Relaxed structures: Y2IrRh3Ge4

One point defect at a time was put into Y2IrRh3Ge4: Y vacancy; Ir interstitial. The perfect cell has 30 atoms. Its lattice was held, and the atoms relaxed.

Y2IrRh3Ge4 (P-4m2), relaxed in r2SCAN:
{"group": "P-4m2", "cell": {"a": 4.115, "c": 10.302}, "sites": [["Ge", "2g", 0, 0.5, 0.1272], ["Ge", "2g", 0, 0.5, 0.3711], ["Ir", "1d", 0, 0, 0.5], ["Rh", "1a", 0, 0, 0], ["Rh", "1b", 0.5, 0.5, 0], ["Rh", "1c", 0.5, 0.5, 0.5], ["Y", "2g", 0, 0.5, 0.748]]}

Y2IrRh3Ge4 (P-4m2), relaxed in PBEsol:
{"group": "P-4m2", "cell": {"a": 4.083, "c": 10.274}, "sites": [["Ge", "2g", 0, 0.5, 0.1279], ["Ge", "2g", 0, 0.5, 0.3701], ["Ir", "1d", 0, 0, 0.5], ["Rh", "1a", 0, 0, 0], ["Rh", "1b", 0.5, 0.5, 0], ["Rh", "1c", 0.5, 0.5, 0.5], ["Y", "2g", 0, 0.5, 0.748]]}

A neutral Y vacancy in Y2IrRh3Ge4 (P-4m2), 30-atom cell, relaxed in r2SCAN:
29
Lattice="4.1149 4.1149 0 8.2299 -4.1149 0 0 0 -10.3017" pbc="T T T"
Rh 4.115 0 -10.274
Rh 6.172 2.057 -10.271
Ge 2.016 0.04 -8.994
Ge 6.214 -0.04 -8.994
Ge 10.287 0 -9.006
Y 4.122 2.055 -7.708
Y 8.223 2.059 -7.708
Ge 2.005 0.044 -6.477
Ge 6.225 -0.044 -6.477
Ge 10.287 0 -6.46
Ir 4.115 0 -5.199
Rh 6.172 2.057 -5.186
Rh 6.169 -2.06 -5.117
Ir 8.239 0.012 -5.107
Rh 2.061 2.06 -5.117
Ir 4.106 4.103 -5.107
Ge 8.23 -2.057 -3.827
Ge 4.103 -2.037 -3.84
Ge 4.127 2.037 -3.84
Y 2.07 -0.02 -2.591
Y 6.16 0.02 -2.591
Y 10.287 0 -2.59
Ge 8.23 -2.057 -1.302
Ge 4.103 -2.044 -1.301
Ge 4.127 2.044 -1.301
Rh 6.163 -2.062 -0.03
Rh 8.235 0.01 -0.035
Rh 2.067 2.062 -0.03
Rh 4.11 4.104 -0.035

A neutral Y vacancy in Y2IrRh3Ge4 (P-4m2), 30-atom cell, relaxed in PBEsol:
29
Lattice="4.0832 4.0832 0 8.1664 -4.0831 0 0 0 -10.2735" pbc="T T T"
Rh 4.083 0 -10.24
Rh 6.125 2.042 -10.238
Ge 1.996 0.044 -8.963
Ge 6.17 -0.043 -8.963
Ge 10.208 0 -8.972
Y 4.069 -2.031 -7.688
Y 4.097 2.031 -7.688
Ge 1.985 0.048 -6.471
Ge 6.181 -0.048 -6.471
Ge 10.208 0 -6.455
Ir 4.083 0 -5.192
Rh 6.125 2.042 -5.178
Rh 6.12 -2.045 -5.1
Ir 8.176 0.013 -5.091
Rh 2.047 2.045 -5.1
Ir 4.073 4.071 -5.091
Ge 4.067 -2.017 -3.817
Ge 8.166 -2.042 -3.804
Ge 4.1 2.017 -3.817
Y 2.053 -0.018 -2.583
Y 6.114 0.018 -2.583
Y 10.208 0 -2.581
Ge 4.068 -2.024 -1.307
Ge 8.166 -2.042 -1.306
Ge 4.099 2.024 -1.307
Rh 6.114 -2.047 -0.032
Rh 8.172 0.012 -0.038
Rh 2.053 2.047 -0.032
Rh 4.077 4.071 -0.038

A neutral Ir interstitial in Y2IrRh3Ge4 (P-4m2), 30-atom cell, relaxed in r2SCAN:
31
Lattice="4.1149 4.1149 0 8.2299 -4.1149 0 0 0 -10.3017" pbc="T T T"
Ge 6.13 -0.014 -9.131
Ge 10.33 0.014 -9.131
Ge 2.057 0 -9.023
Ir 6.172 -2.057 -7.781
Y 8.682 -2.01 -7.712
Y 7.778 2.01 -7.712
Y 4.115 2.057 -7.716
Ge 2.057 0 -6.457
Ge 6.125 -0.023 -6.389
Ge 10.335 0.023 -6.389
Ir 0.034 -0.006 -5.095
Ir 4.081 0.006 -5.095
Ir 8.23 0 -5.127
Rh 2.08 2.054 -5.113
Rh 6.149 2.061 -5.113
Rh 6.172 -2.057 -5.005
Ge 8.261 -2.046 -3.811
Ge 8.199 2.046 -3.811
Ge 4.115 2.057 -3.791
Y 2.057 0 -2.6
Y 6.164 -0.009 -2.605
Y 10.296 0.009 -2.605
Ge 8.271 -2.047 -1.36
Ge 8.189 2.047 -1.36
Ge 4.115 2.057 -1.352
Rh 6.172 -2.057 -0.213
Rh 0.038 -0.003 -0.078
Rh 4.077 0.003 -0.078
Rh 8.23 0 -0.061
Rh 2.076 2.049 -0.05
Rh 6.154 2.066 -0.05

A neutral Ir interstitial in Y2IrRh3Ge4 (P-4m2), 30-atom cell, relaxed in PBEsol:
31
Lattice="4.0832 4.0832 0 8.1664 -4.0831 0 0 0 -10.2735" pbc="T T T"
Ge 6.074 0.001 -9.09
Ge 10.258 -0.001 -9.09
Ge 2.042 0 -8.993
Ir 6.125 -2.042 -7.756
Y 8.622 -1.998 -7.694
Y 4.083 2.042 -7.697
Y 7.711 1.998 -7.694
Ge 2.042 0 -6.449
Ge 6.069 -0.005 -6.388
Ge 10.264 0.006 -6.388
Ir 0.035 -0.003 -5.08
Ir 4.048 0.003 -5.08
Ir 8.166 0 -5.134
Rh 2.063 2.036 -5.093
Rh 6.103 2.048 -5.093
Rh 6.125 -2.042 -5.007
Ge 8.191 -2.023 -3.794
Ge 4.083 2.042 -3.772
Ge 8.142 2.023 -3.794
Y 2.042 0 -2.592
Y 6.116 -0.009 -2.597
Y 10.216 0.01 -2.597
Ge 8.202 -2.025 -1.36
Ge 4.083 2.042 -1.355
Ge 8.13 2.025 -1.36
Rh 6.125 -2.042 -0.196
Rh 0.039 0 -0.079
Rh 4.044 0 -0.079
Rh 2.06 2.03 -0.056
Rh 6.106 2.053 -0.056
Rh 8.166 0 -0.042
